Relaxed structures from a DFT study of these cases:
- the reaction O-H* + Ru(EtCp)2 → O-Ru(EtCp)* + EtCpH (Ru(EtCp)2 = bis(ethylcyclopentadienyl)ruthenium) on Cu2O(100) with 5.6 bridging OH per nm² (a model of copper's native oxide)
- the reaction Ru(EtCp)2 → Ru(EtCp)* + EtCp* (Ru(EtCp)2 = bis(ethylcyclopentadienyl)ruthenium) on Cu2O(100) with 5.6 bridging OH per nm² (a model of copper's native oxide)
- bis(ethylcyclopentadienyl)ruthenium adsorbed on Cu2O(100) with 5.6 bridging OH per nm² (a model of copper's native oxide)
- the reaction Ru(EtCp)2 → C14H17Ru* + H* (by C-H scission, and then H2O leaves to the gas, taking the surface's OH with it; Ru(EtCp)2 = bis(ethylcyclopentadienyl)ruthenium) on Cu2O(100) with 5.6 bridging OH per nm² (a model of copper's native oxide)

They can include metastable forms and reference structures, such as a clean host or a free molecule. Learned potentials proposed many of the starting structures, and made any amorphous part.

A slab (C14Cu64H34O40Ru), relaxed in r2SCAN+rVV10 with the first 56 atoms held:
153
Lattice="11.9648 0 0 0 11.9648 0 0 0 32.5" pbc="T T F"
H 2.984 0.804 6.008
H 8.967 0.816 6.012
H 5.975 3.802 6.002
H 11.955 3.81 6.005
H 2.991 6.791 6.003
H 8.97 6.787 6
H -0.001 9.783 6.015
H 5.982 9.79 6.003
O 5.976 2.989 6.521
O 11.957 2.994 6.521
O 2.989 5.976 6.522
O 8.971 5.975 6.521
O 5.98 8.975 6.521
O 11.962 8.967 6.53
O 2.984 11.954 6.526
O 8.966 11.963 6.525
Cu 1.565 0.014 7.71
Cu 4.402 0.014 7.711
Cu 7.549 0.019 7.712
Cu 10.384 0.017 7.71
Cu 1.411 3.013 7.706
Cu 4.558 3.011 7.706
Cu 7.394 3.013 7.707
Cu 10.54 3.014 7.707
Cu 1.57 6.001 7.706
Cu 4.406 5.999 7.708
Cu 7.552 5.999 7.706
Cu 10.388 6.001 7.708
Cu 1.416 8.988 7.714
Cu 4.563 8.997 7.706
Cu 7.397 8.995 7.708
Cu 10.542 8.988 7.713
O 5.975 0.001 8.656
O 2.984 2.988 8.651
O 8.967 2.99 8.653
O 5.98 5.982 8.652
O 11.962 5.983 8.652
O 2.992 8.972 8.655
O 8.968 8.971 8.656
O 11.957 11.963 8.655
Cu 2.983 1.487 9.714
Cu 5.978 1.505 9.71
Cu 8.969 1.488 9.714
Cu 11.958 1.503 9.708
Cu 2.985 4.491 9.708
Cu 5.98 4.481 9.716
Cu 8.97 4.493 9.71
Cu 11.96 4.482 9.714
Cu 2.989 7.469 9.715
Cu 5.978 7.486 9.708
Cu 8.969 7.469 9.718
Cu 11.961 7.485 9.71
Cu 2.986 10.476 9.71
Cu 5.977 10.464 9.718
Cu 8.969 10.476 9.71
Cu 11.958 10.46 9.715
O 5.983 2.989 10.792
O 11.961 2.99 10.788
O 2.956 5.978 10.787
O 9.006 5.977 10.791
O 6.004 8.971 10.787
O 11.963 8.97 10.794
O 2.983 11.962 10.79
O 8.946 11.962 10.795
Cu 4.463 5.944 11.837
Cu 7.502 5.929 11.843
Cu 7.505 8.975 11.846
Cu 4.47 0.013 11.873
Cu 7.465 0.009 11.89
Cu 1.486 3.001 11.863
Cu 4.492 2.99 11.866
Cu 7.473 2.962 11.868
Cu 10.476 2.961 11.869
Cu 1.484 5.99 11.888
Cu 10.487 5.991 11.881
Cu 1.498 8.966 11.857
Cu 4.51 8.961 11.855
Cu 10.482 8.982 11.879
Cu 10.441 11.948 11.867
Cu 1.488 11.955 11.861
O 8.975 2.931 12.928
O 2.99 3.012 12.923
O 5.98 5.879 12.87
O 3.008 8.966 12.908
O 8.982 8.991 12.938
O 11.95 11.945 12.92
O 5.96 0.036 12.953
O 0.003 6.005 12.976
Cu 6.08 7.49 13.744
Cu 3.009 7.371 13.829
Cu 9.003 7.395 13.846
Cu 2.966 10.58 13.799
Cu 2.976 1.44 13.863
Cu 8.987 1.381 13.91
Cu 0.015 1.555 13.865
Cu 5.986 1.584 13.937
Cu 5.977 4.346 13.881
Cu 0.015 4.41 13.886
Cu 9.021 4.513 13.851
Cu 3.049 4.557 13.908
Cu 0.065 7.575 13.93
Cu 0.048 10.391 13.898
Cu 6.046 10.415 13.867
Cu 8.979 10.548 13.913
O 6.288 8.915 14.89
O 2.929 0.009 15.025
O 9.022 5.951 15.004
O 0.004 2.974 15.051
O 5.953 2.987 15.142
O 2.971 5.988 15.06
O 0.058 8.996 15.113
O 8.957 11.95 15.121
H 9.851 5.963 15.498
H 3.747 11.96 15.539
H 0.824 2.969 15.561
H 6.775 3.007 15.647
H 0.873 9.022 15.633
H 9.777 11.946 15.63
H 3.715 6.077 15.675
H 5.758 8.775 15.693
H 3.701 9.209 15.721
H 6.501 6.293 15.943
H 8.115 8.331 16.407
H 5.781 10.833 16.697
C 3.613 9.044 16.789
H 2.131 7.363 16.904
C 6.315 6.384 17.006
H 4.797 4.785 17.401
C 2.755 8.084 17.413
H 4.548 11.871 17.401
C 8.141 8.179 17.489
H 10.314 8.15 17.468
H 9.567 6.545 17.563
C 5.173 10.987 17.597
C 5.424 5.581 17.778
C 4.276 9.807 17.808
C 7.003 7.288 17.876
C 9.489 7.581 17.901
H 8.029 9.167 17.943
Ru 4.827 7.681 18.008
H 6.785 0.124 18.531
C 2.887 8.243 18.823
C 6.077 11.299 18.784
H 9.605 7.576 18.987
C 5.554 5.981 19.143
C 3.821 9.295 19.065
H 6.639 10.413 19.082
C 6.522 7.032 19.201
H 2.375 7.664 19.576
H 5.496 11.634 19.645
H 5.017 5.564 19.981
H 4.132 9.648 20.037
H 6.849 7.54 20.096

A slab (C14Cu64H34O40Ru), relaxed in r2SCAN+rVV10 with the first 56 atoms held:
153
Lattice="11.9648 0 0 0 11.9648 0 0 0 32.5" pbc="T T F"
H 2.984 0.804 6.008
H 8.967 0.816 6.012
H 5.975 3.802 6.002
H 11.955 3.81 6.005
H 2.991 6.791 6.003
H 8.97 6.787 6
H -0.001 9.783 6.015
H 5.982 9.79 6.003
O 5.976 2.989 6.521
O 11.957 2.994 6.521
O 2.989 5.976 6.522
O 8.971 5.975 6.521
O 5.98 8.975 6.521
O 11.962 8.967 6.53
O 2.984 11.954 6.526
O 8.966 11.963 6.525
Cu 1.565 0.014 7.71
Cu 4.402 0.014 7.711
Cu 7.549 0.019 7.712
Cu 10.384 0.017 7.71
Cu 1.411 3.013 7.706
Cu 4.558 3.011 7.706
Cu 7.394 3.013 7.707
Cu 10.54 3.014 7.707
Cu 1.57 6.001 7.706
Cu 4.406 5.999 7.708
Cu 7.552 5.999 7.706
Cu 10.388 6.001 7.708
Cu 1.416 8.988 7.714
Cu 4.563 8.997 7.706
Cu 7.397 8.995 7.708
Cu 10.542 8.988 7.713
O 5.975 0.001 8.656
O 2.984 2.988 8.651
O 8.967 2.99 8.653
O 5.98 5.982 8.652
O 11.962 5.983 8.652
O 2.992 8.972 8.655
O 8.968 8.971 8.656
O 11.957 11.963 8.655
Cu 2.983 1.487 9.714
Cu 5.978 1.505 9.71
Cu 8.969 1.488 9.714
Cu 11.958 1.503 9.708
Cu 2.985 4.491 9.708
Cu 5.98 4.481 9.716
Cu 8.97 4.493 9.71
Cu 11.96 4.482 9.714
Cu 2.989 7.469 9.715
Cu 5.978 7.486 9.708
Cu 8.969 7.469 9.718
Cu 11.961 7.485 9.71
Cu 2.986 10.476 9.71
Cu 5.977 10.464 9.718
Cu 8.969 10.476 9.71
Cu 11.958 10.46 9.715
O 0.001 2.989 10.786
O 5.993 2.992 10.795
O 2.991 5.976 10.793
O 8.96 5.977 10.79
O 0.007 8.97 10.79
O 6.06 8.97 10.788
O 2.897 11.963 10.786
O 8.952 11.962 10.79
Cu 4.411 0.01 11.82
Cu 7.425 0.005 11.816
Cu 1.536 8.959 11.816
Cu 4.553 8.968 11.835
Cu 1.417 0.004 11.882
Cu 1.487 2.989 11.868
Cu 4.493 2.995 11.864
Cu 7.49 2.987 11.871
Cu 10.493 2.968 11.88
Cu 1.491 5.953 11.861
Cu 4.492 5.982 11.861
Cu 7.481 5.984 11.881
Cu 10.444 5.972 11.869
Cu 7.546 8.964 11.883
Cu 10.514 8.978 11.909
Cu 10.409 11.947 11.906
O 5.914 0.027 12.865
O 2.989 2.996 12.928
O 8.998 2.963 12.939
O 11.947 5.946 12.92
O 5.984 5.996 12.945
O 3.044 8.957 12.877
O 9.031 8.977 12.985
O 11.895 11.951 12.977
Cu 5.898 1.592 13.84
Cu 3.075 7.379 13.831
Cu 0.26 7.523 13.816
Cu 0.272 10.363 13.833
Cu 5.894 10.418 13.829
Cu 3.054 10.546 13.819
Cu 3.005 1.416 13.869
Cu 8.696 1.427 13.892
Cu 0.056 1.567 13.901
Cu 0.045 4.379 13.877
Cu 5.951 4.414 13.88
Cu 8.925 4.53 13.887
Cu 3.03 4.568 13.877
Cu 8.92 7.361 13.86
Cu 5.96 7.577 13.886
Cu 8.654 10.556 13.86
O 8.227 0.015 14.97
O 0.506 8.933 14.993
O 5.83 9.014 15.04
O 3.002 11.946 15.041
O 0.059 2.983 15.091
O 5.856 2.992 15.06
O 8.83 5.95 15.063
O 3.049 5.99 15.064
H 1.424 8.92 15.299
H 0.894 2.993 15.576
H 6.661 2.964 15.592
H 9.611 5.944 15.633
H 3.882 5.981 15.553
H 6.606 9.08 15.616
H 3.821 11.952 15.552
H 10.405 8.924 15.773
H 8.688 11.893 15.815
H 10.973 0.115 15.948
H 0.694 5.83 16.338
H 11.205 6.832 16.421
C 9.733 9.38 16.484
H 8.066 7.894 16.666
H 0.069 10.925 16.713
C 11.146 11.537 16.893
C 11.888 6.214 17.01
C 8.493 8.844 16.959
C 9.984 10.626 17.153
H 11.338 5.361 17.416
H 1.126 7.876 17.648
H 0.34 1.168 17.772
C 7.956 9.764 17.916
C 11.411 0.584 17.998
C 8.868 10.86 18.032
H 10.581 1.286 18.105
C 0.548 7.067 18.106
H 7.026 9.653 18.453
Ru 9.881 9.021 18.62
H 1.266 6.459 18.67
H 8.744 11.714 18.68
H 11.557 0.082 18.957
C 11.537 7.666 19.071
H 9.879 6.161 19.198
C 10.309 7.092 19.536
H 0.589 9.57 19.652
C 11.717 8.899 19.778
C 9.743 7.961 20.519
C 10.615 9.081 20.669
H 8.818 7.8 21.051
H 10.468 9.916 21.338

A slab (C14Cu64H34O40Ru), relaxed in r2SCAN+rVV10 with the first 56 atoms held:
153
Lattice="11.9648 0 0 0 11.9648 0 0 0 32.5" pbc="T T F"
H 2.984 0.804 6.008
H 8.967 0.816 6.012
H 5.975 3.802 6.002
H 11.955 3.81 6.005
H 2.991 6.791 6.003
H 8.97 6.787 6
H -0.001 9.783 6.015
H 5.982 9.79 6.003
O 5.976 2.989 6.521
O 11.957 2.994 6.521
O 2.989 5.976 6.522
O 8.971 5.975 6.521
O 5.98 8.975 6.521
O 11.962 8.967 6.53
O 2.984 11.954 6.526
O 8.966 11.963 6.525
Cu 1.565 0.014 7.71
Cu 4.402 0.014 7.711
Cu 7.549 0.019 7.712
Cu 10.384 0.017 7.71
Cu 1.411 3.013 7.706
Cu 4.558 3.011 7.706
Cu 7.394 3.013 7.707
Cu 10.54 3.014 7.707
Cu 1.57 6.001 7.706
Cu 4.406 5.999 7.708
Cu 7.552 5.999 7.706
Cu 10.388 6.001 7.708
Cu 1.416 8.988 7.714
Cu 4.563 8.997 7.706
Cu 7.397 8.995 7.708
Cu 10.542 8.988 7.713
O 5.975 0.001 8.656
O 2.984 2.988 8.651
O 8.967 2.99 8.653
O 5.98 5.982 8.652
O 11.962 5.983 8.652
O 2.992 8.972 8.655
O 8.968 8.971 8.656
O 11.957 11.963 8.655
Cu 2.983 1.487 9.714
Cu 5.978 1.505 9.71
Cu 8.969 1.488 9.714
Cu 11.958 1.503 9.708
Cu 2.985 4.491 9.708
Cu 5.98 4.481 9.716
Cu 8.97 4.493 9.71
Cu 11.96 4.482 9.714
Cu 2.989 7.469 9.715
Cu 5.978 7.486 9.708
Cu 8.969 7.469 9.718
Cu 11.961 7.485 9.71
Cu 2.986 10.476 9.71
Cu 5.977 10.464 9.718
Cu 8.969 10.476 9.71
Cu 11.958 10.46 9.715
O 5.984 2.989 10.793
O 11.963 2.99 10.788
O 2.946 5.978 10.788
O 9.015 5.978 10.792
O 6.005 8.971 10.786
O 11.947 8.97 10.795
O 2.981 11.962 10.789
O 8.962 11.961 10.793
Cu 4.459 5.933 11.829
Cu 7.508 5.928 11.84
Cu 4.498 8.965 11.836
Cu 4.476 0.032 11.857
Cu 7.48 0.022 11.881
Cu 1.486 3.001 11.868
Cu 4.493 2.992 11.868
Cu 7.48 2.966 11.864
Cu 10.482 2.965 11.874
Cu 1.475 5.988 11.892
Cu 10.49 5.987 11.89
Cu 1.483 8.966 11.858
Cu 7.502 8.967 11.852
Cu 10.471 8.972 11.891
Cu 10.453 11.943 11.87
Cu 1.492 11.952 11.866
O 5.969 0.079 12.931
O 8.979 2.931 12.93
O 2.991 3.008 12.927
O 5.98 5.873 12.858
O 2.999 8.97 12.898
O 11.958 11.939 12.927
O -0.001 5.999 12.987
O 8.971 8.972 12.953
Cu 6.002 7.508 13.696
Cu 3.024 7.38 13.828
Cu 5.986 10.457 13.839
Cu 3.011 10.573 13.807
Cu 3.001 1.434 13.866
Cu 9.002 1.378 13.907
Cu 0.034 1.545 13.874
Cu 6 1.613 13.934
Cu 6.008 4.348 13.884
Cu 0.02 4.405 13.899
Cu 9.035 4.501 13.873
Cu 3.051 4.558 13.905
Cu 9.028 7.384 13.874
Cu 0.069 7.57 13.939
Cu 0.072 10.389 13.907
Cu 8.987 10.537 13.912
O 6.165 8.941 14.845
O 3.01 0.003 15.034
O 9.174 5.937 15.013
O 0.022 2.963 15.056
O 2.997 5.992 15.054
O 0.086 8.995 15.117
O 8.974 11.944 15.114
O 6.003 3 15.159
H 3.855 0.003 15.502
H 0.839 2.964 15.57
H 6.847 2.995 15.628
H 5.622 8.81 15.64
H 0.9 9.007 15.636
H 9.798 11.94 15.618
H 8.48 5.936 15.684
H 3.749 6.067 15.66
H 6.511 6.521 15.797
H 3.575 9.161 15.855
H 8.024 8.692 16.319
H 5.669 10.828 16.815
C 6.447 6.512 16.88
C 3.563 8.947 16.919
H 2.19 7.18 17.043
H 9.821 7.107 17.153
H 5.095 4.766 17.264
C 8.129 8.464 17.383
H 10.272 8.79 17.368
C 2.803 7.912 17.548
H 4.362 11.783 17.503
C 5.674 5.592 17.653
C 9.564 8.023 17.688
C 5.048 10.951 17.711
C 7.117 7.427 17.761
H 7.919 9.396 17.916
C 4.232 9.714 17.929
Ru 4.93 7.626 18.021
H 6.577 0.202 18.643
H 9.703 7.846 18.757
C 5.923 11.332 18.899
C 5.855 5.931 19.027
C 3.002 8.028 18.954
C 6.736 7.055 19.091
C 3.88 9.131 19.188
H 6.545 10.491 19.209
H 2.566 7.394 19.71
H 5.316 11.633 19.754
H 5.409 5.425 19.869
H 7.074 7.54 19.995
H 4.22 9.469 20.155

A slab (C14Cu64H34O40Ru), relaxed in r2SCAN+rVV10 with the first 56 atoms held:
153
Lattice="11.9648 0 0 0 11.9648 0 0 0 32.5" pbc="T T F"
H 2.984 0.804 6.008
H 8.967 0.816 6.012
H 5.975 3.802 6.002
H 11.955 3.81 6.005
H 2.991 6.791 6.003
H 8.97 6.787 6
H -0.001 9.783 6.015
H 5.982 9.79 6.003
O 5.976 2.989 6.521
O 11.957 2.994 6.521
O 2.989 5.976 6.522
O 8.971 5.975 6.521
O 5.98 8.975 6.521
O 11.962 8.967 6.53
O 2.984 11.954 6.526
O 8.966 11.963 6.525
Cu 1.565 0.014 7.71
Cu 4.402 0.014 7.711
Cu 7.549 0.019 7.712
Cu 10.384 0.017 7.71
Cu 1.411 3.013 7.706
Cu 4.558 3.011 7.706
Cu 7.394 3.013 7.707
Cu 10.54 3.014 7.707
Cu 1.57 6.001 7.706
Cu 4.406 5.999 7.708
Cu 7.552 5.999 7.706
Cu 10.388 6.001 7.708
Cu 1.416 8.988 7.714
Cu 4.563 8.997 7.706
Cu 7.397 8.995 7.708
Cu 10.542 8.988 7.713
O 5.975 0.001 8.656
O 2.984 2.988 8.651
O 8.967 2.99 8.653
O 5.98 5.982 8.652
O 11.962 5.983 8.652
O 2.992 8.972 8.655
O 8.968 8.971 8.656
O 11.957 11.963 8.655
Cu 2.983 1.487 9.714
Cu 5.978 1.505 9.71
Cu 8.969 1.488 9.714
Cu 11.958 1.503 9.708
Cu 2.985 4.491 9.708
Cu 5.98 4.481 9.716
Cu 8.97 4.493 9.71
Cu 11.96 4.482 9.714
Cu 2.989 7.469 9.715
Cu 5.978 7.486 9.708
Cu 8.969 7.469 9.718
Cu 11.961 7.485 9.71
Cu 2.986 10.476 9.71
Cu 5.977 10.464 9.718
Cu 8.969 10.476 9.71
Cu 11.958 10.46 9.715
O 5.991 2.989 10.789
O 11.957 2.99 10.79
O 2.971 5.977 10.788
O 8.986 5.977 10.792
O 0.015 8.97 10.793
O 6.002 8.971 10.788
O 2.963 11.963 10.79
O 8.943 11.962 10.792
Cu 1.488 2.998 11.862
Cu 4.498 2.996 11.858
Cu 7.476 2.981 11.873
Cu 10.471 2.981 11.874
Cu 1.489 5.981 11.877
Cu 4.467 5.976 11.855
Cu 7.491 5.966 11.858
Cu 10.472 5.979 11.873
Cu 1.514 8.959 11.861
Cu 4.516 8.966 11.866
Cu 7.5 8.965 11.856
Cu 10.497 8.967 11.875
Cu 1.459 11.958 11.851
Cu 4.448 11.954 11.875
Cu 7.452 11.96 11.872
Cu 10.433 11.951 11.866
O 2.999 3.02 12.915
O 8.973 2.977 12.94
O 5.978 5.962 12.9
O 3.019 8.963 12.923
O 8.995 8.963 12.93
O 11.932 11.944 12.928
O 5.949 11.953 12.935
O 11.962 5.982 12.95
Cu 2.866 10.584 13.79
Cu 8.958 1.403 13.884
Cu 2.917 1.46 13.872
Cu 5.954 1.575 13.86
Cu 11.947 1.559 13.869
Cu 5.983 4.41 13.873
Cu 11.96 4.399 13.882
Cu 2.98 4.574 13.889
Cu 8.993 4.552 13.884
Cu 2.965 7.38 13.858
Cu 9.006 7.387 13.875
Cu 6.074 7.52 13.855
Cu 0.037 7.553 13.902
Cu 0.036 10.38 13.895
Cu 6.053 10.37 13.859
Cu 8.972 10.537 13.876
O 2.689 0.021 14.984
O 5.901 2.993 15.048
O 6.117 8.938 15.029
O 11.919 2.975 15.061
O 2.904 5.986 15.075
O 8.982 5.973 15.068
O 0.02 8.968 15.091
O 8.914 11.948 15.073
H 6.96 8.951 15.501
H 0.769 2.967 15.579
H 6.672 2.967 15.628
H 3.692 6.008 15.633
H 9.802 5.97 15.577
H 0.825 8.957 15.627
H 9.719 11.955 15.605
H 3.648 9.334 15.721
H 3.325 11.9 15.716
H 6.473 11.867 16.191
H 4.371 1.548 16.631
C 3.483 9.384 16.789
H 1.684 10.708 17.008
C 6.011 0.113 17.147
C 4.887 0.963 17.379
C 2.451 10.104 17.471
H 5.159 8.132 17.551
C 4.293 8.739 17.768
Ru 4.401 10.898 18.07
C 6.444 11.575 18.41
H 7.28 10.91 18.572
C 4.632 0.982 18.784
C 2.637 9.899 18.872
C 3.774 9.049 19.066
H 3.847 1.54 19.272
C 5.598 0.148 19.435
H 5.813 7.164 19.683
H 2.018 10.306 19.659
H 6.376 8.81 19.967
C 5.709 8.03 20.339
C 4.268 8.524 20.377
H 3.613 7.702 20.692
C 5.761 11.907 20.909
H 4.157 9.302 21.138
H 6.095 10.881 21.089
H 6.572 0.589 21.265
H 6.046 7.733 21.333
H 3.659 11.611 21.338
C 4.501 0.23 21.715
H 4.226 1.285 21.656
H 4.647 11.951 22.768

A slab (C14Cu64H34O40Ru), relaxed in r2SCAN+rVV10 with the first 56 atoms held:
153
Lattice="11.9648 0 0 0 11.9648 0 0 0 32.5" pbc="T T F"
H 2.984 0.804 6.008
H 8.967 0.816 6.012
H 5.975 3.802 6.002
H 11.955 3.81 6.005
H 2.991 6.791 6.003
H 8.97 6.787 6
H -0.001 9.783 6.015
H 5.982 9.79 6.003
O 5.976 2.989 6.521
O 11.957 2.994 6.521
O 2.989 5.976 6.522
O 8.971 5.975 6.521
O 5.98 8.975 6.521
O 11.962 8.967 6.53
O 2.984 11.954 6.526
O 8.966 11.963 6.525
Cu 1.565 0.014 7.71
Cu 4.402 0.014 7.711
Cu 7.549 0.019 7.712
Cu 10.384 0.017 7.71
Cu 1.411 3.013 7.706
Cu 4.558 3.011 7.706
Cu 7.394 3.013 7.707
Cu 10.54 3.014 7.707
Cu 1.57 6.001 7.706
Cu 4.406 5.999 7.708
Cu 7.552 5.999 7.706
Cu 10.388 6.001 7.708
Cu 1.416 8.988 7.714
Cu 4.563 8.997 7.706
Cu 7.397 8.995 7.708
Cu 10.542 8.988 7.713
O 5.975 0.001 8.656
O 2.984 2.988 8.651
O 8.967 2.99 8.653
O 5.98 5.982 8.652
O 11.962 5.983 8.652
O 2.992 8.972 8.655
O 8.968 8.971 8.656
O 11.957 11.963 8.655
Cu 2.983 1.487 9.714
Cu 5.978 1.505 9.71
Cu 8.969 1.488 9.714
Cu 11.958 1.503 9.708
Cu 2.985 4.491 9.708
Cu 5.98 4.481 9.716
Cu 8.97 4.493 9.71
Cu 11.96 4.482 9.714
Cu 2.989 7.469 9.715
Cu 5.978 7.486 9.708
Cu 8.969 7.469 9.718
Cu 11.961 7.485 9.71
Cu 2.986 10.476 9.71
Cu 5.977 10.464 9.718
Cu 8.969 10.476 9.71
Cu 11.958 10.46 9.715
O 6.001 2.99 10.791
O 11.938 2.989 10.788
O 3.012 5.978 10.787
O 8.98 5.977 10.793
O 5.949 8.971 10.793
O 11.939 8.971 10.79
O 3.004 11.961 10.788
O 8.974 11.962 10.793
Cu 1.473 2.995 11.849
Cu 10.43 8.964 11.842
Cu 1.515 0.013 11.859
Cu 10.47 0.015 11.865
Cu 4.504 2.991 11.853
Cu 7.483 2.979 11.878
Cu 10.461 2.982 11.883
Cu 10.479 5.949 11.86
Cu 1.523 5.961 11.861
Cu 4.505 5.976 11.861
Cu 7.498 5.976 11.877
Cu 1.458 8.957 11.876
Cu 4.46 8.958 11.875
Cu 7.44 8.957 11.866
Cu 4.496 11.955 11.863
Cu 7.487 11.951 11.874
O 0.018 0.046 12.916
O 2.988 3.002 12.889
O 0.023 5.931 12.915
O 5.999 5.974 12.937
O 8.941 8.949 12.924
O 2.957 8.951 12.939
O 5.988 11.946 12.938
O 8.971 2.973 12.959
Cu 3.033 1.446 13.849
Cu 11.832 7.548 13.777
Cu 11.868 10.435 13.84
Cu 3.02 10.547 13.844
Cu 8.968 1.394 13.898
Cu 0 1.588 13.908
Cu 6.002 1.56 13.877
Cu 6.01 4.398 13.879
Cu 11.947 4.367 13.879
Cu 3.071 4.549 13.864
Cu 8.988 4.548 13.903
Cu 3.051 7.381 13.883
Cu 8.995 7.381 13.888
Cu 5.972 7.548 13.885
Cu 5.968 10.371 13.886
Cu 8.954 10.521 13.877
O 11.63 8.978 14.924
O 2.996 0.02 15.012
O 5.985 2.979 15.065
O 11.898 2.986 15.111
O 3.095 5.952 15.059
O 8.954 5.968 15.084
O 5.92 8.958 15.083
O 8.91 11.933 15.072
H 3.932 5.956 15.541
H 3.78 0.002 15.576
H 6.803 2.976 15.578
H 9.745 5.955 15.639
H 6.729 8.962 15.609
H 9.707 11.919 15.617
H 0.733 3.007 15.652
H 0.268 8.904 15.686
H 0.677 6.28 15.839
H 1.589 10.37 16.235
H 3.658 8.68 16.534
H 11.756 11.805 16.726
H 10.569 7.756 16.806
C 0.412 6.425 16.878
C 1.91 9.93 17.168
C 3.025 9.054 17.328
H 10.809 10.413 17.268
C 11.289 7.203 17.392
C 11.239 11.366 17.587
H 10.428 0.076 17.87
H 2.002 5.256 17.913
C 1.123 5.878 17.986
Ru 1.219 8.057 18.091
C 1.355 10.214 18.457
C 3.172 8.791 18.722
C 11.342 7.134 18.815
C 0.237 11.163 18.752
H 0.667 0.167 19.034
C 0.488 6.314 19.194
H 3.93 8.167 19.171
C 2.147 9.504 19.417
H 10.656 7.611 19.5
H 11.655 10.805 19.63
H 2.652 4.805 20.198
H 1.993 9.515 20.486
C 0.832 5.923 20.597
H 2.914 6.503 20.598
C 2.307 5.627 20.828
H 0.24 5.039 20.862
H 0.501 6.719 21.27
H 2.488 5.344 21.866

A slab (C14Cu64H34O40Ru), relaxed in r2SCAN+rVV10 with the first 56 atoms held:
153
Lattice="11.9648 0 0 0 11.9648 0 0 0 32.5" pbc="T T F"
H 2.984 0.804 6.008
H 8.967 0.816 6.012
H 5.975 3.802 6.002
H 11.955 3.81 6.005
H 2.991 6.791 6.003
H 8.97 6.787 6
H -0.001 9.783 6.015
H 5.982 9.79 6.003
O 5.976 2.989 6.521
O 11.957 2.994 6.521
O 2.989 5.976 6.522
O 8.971 5.975 6.521
O 5.98 8.975 6.521
O 11.962 8.967 6.53
O 2.984 11.954 6.526
O 8.966 11.963 6.525
Cu 1.565 0.014 7.71
Cu 4.402 0.014 7.711
Cu 7.549 0.019 7.712
Cu 10.384 0.017 7.71
Cu 1.411 3.013 7.706
Cu 4.558 3.011 7.706
Cu 7.394 3.013 7.707
Cu 10.54 3.014 7.707
Cu 1.57 6.001 7.706
Cu 4.406 5.999 7.708
Cu 7.552 5.999 7.706
Cu 10.388 6.001 7.708
Cu 1.416 8.988 7.714
Cu 4.563 8.997 7.706
Cu 7.397 8.995 7.708
Cu 10.542 8.988 7.713
O 5.975 0.001 8.656
O 2.984 2.988 8.651
O 8.967 2.99 8.653
O 5.98 5.982 8.652
O 11.962 5.983 8.652
O 2.992 8.972 8.655
O 8.968 8.971 8.656
O 11.957 11.963 8.655
Cu 2.983 1.487 9.714
Cu 5.978 1.505 9.71
Cu 8.969 1.488 9.714
Cu 11.958 1.503 9.708
Cu 2.985 4.491 9.708
Cu 5.98 4.481 9.716
Cu 8.97 4.493 9.71
Cu 11.96 4.482 9.714
Cu 2.989 7.469 9.715
Cu 5.978 7.486 9.708
Cu 8.969 7.469 9.718
Cu 11.961 7.485 9.71
Cu 2.986 10.476 9.71
Cu 5.977 10.464 9.718
Cu 8.969 10.476 9.71
Cu 11.958 10.46 9.715
O 6.008 2.99 10.789
O 11.934 2.99 10.788
O 2.996 5.978 10.788
O 8.97 5.978 10.795
O 5.976 8.971 10.791
O 11.946 8.969 10.792
O 2.998 11.962 10.787
O 8.958 11.962 10.793
Cu 1.494 0.004 11.84
Cu 1.473 3.009 11.845
Cu 4.51 3.01 11.848
Cu 10.456 0.005 11.859
Cu 7.483 2.977 11.885
Cu 10.456 2.979 11.883
Cu 1.505 5.97 11.861
Cu 4.485 5.976 11.867
Cu 7.484 5.974 11.877
Cu 10.463 5.968 11.869
Cu 1.475 8.955 11.865
Cu 4.487 8.955 11.869
Cu 7.463 8.977 11.871
Cu 10.45 8.974 11.861
Cu 4.487 11.961 11.864
Cu 7.478 11.96 11.883
O 0.003 0.013 12.908
O 2.994 3.048 12.879
O 0.007 5.951 12.924
O 5.982 5.968 12.937
O 2.982 8.937 12.922
O 8.959 8.986 12.939
O 5.975 11.958 12.943
O 8.969 2.969 12.967
Cu 2.976 1.48 13.819
Cu 11.895 10.37 13.804
Cu 2.932 10.538 13.816
Cu 9.004 1.399 13.92
Cu 5.98 1.564 13.892
Cu 11.935 1.591 13.855
Cu 5.992 4.398 13.89
Cu 11.951 4.393 13.893
Cu 2.989 4.577 13.886
Cu 8.978 4.557 13.889
Cu 2.963 7.37 13.877
Cu 8.975 7.405 13.875
Cu 5.995 7.541 13.881
Cu 11.937 7.513 13.881
Cu 5.995 10.375 13.873
Cu 9.012 10.548 13.91
O 2.846 0.033 14.939
O 11.755 8.961 14.991
O 5.959 2.982 15.079
O 11.878 2.98 15.079
O 2.906 5.972 15.088
O 8.952 5.986 15.063
O 5.98 8.96 15.068
O 8.985 11.952 15.114
H 0.707 2.961 15.627
H 6.775 2.979 15.595
H 9.769 5.99 15.577
H 6.808 8.959 15.565
H 3.554 11.961 15.594
H 3.687 5.995 15.655
H 0.438 9.044 15.712
H 9.788 11.961 15.653
H 0.618 11.697 15.865
H 3.468 9.17 16.157
H 5.084 10.931 16.499
H 1.477 7.443 16.721
C 0.43 11.569 16.922
H 10.713 10.088 17.004
C 3.069 8.963 17.142
H 4.162 0.167 17.448
C 2.003 8.056 17.439
C 11.413 10.723 17.528
C 4.989 11.417 17.474
H 5.911 0.011 17.645
H 1.953 0.967 17.832
C 1.155 0.251 17.966
Ru 1.443 10.06 18.139
C 3.559 9.507 18.373
H 5.639 9.738 18.64
C 4.755 10.385 18.57
C 1.823 8.037 18.855
C 11.54 10.854 18.944
C 0.632 11.778 19.225
H 1.1 7.446 19.395
C 2.782 8.928 19.426
H 4.667 10.885 19.539
H 10.942 10.335 19.678
H 2.148 0.476 20.547
H 2.919 9.128 20.479
C 1.067 0.312 20.568
H 0.615 1.297 20.736
H 1.098 10.352 21.561
C 0.699 11.355 21.724
H 11.582 11.27 21.832
H 1.096 11.736 22.666
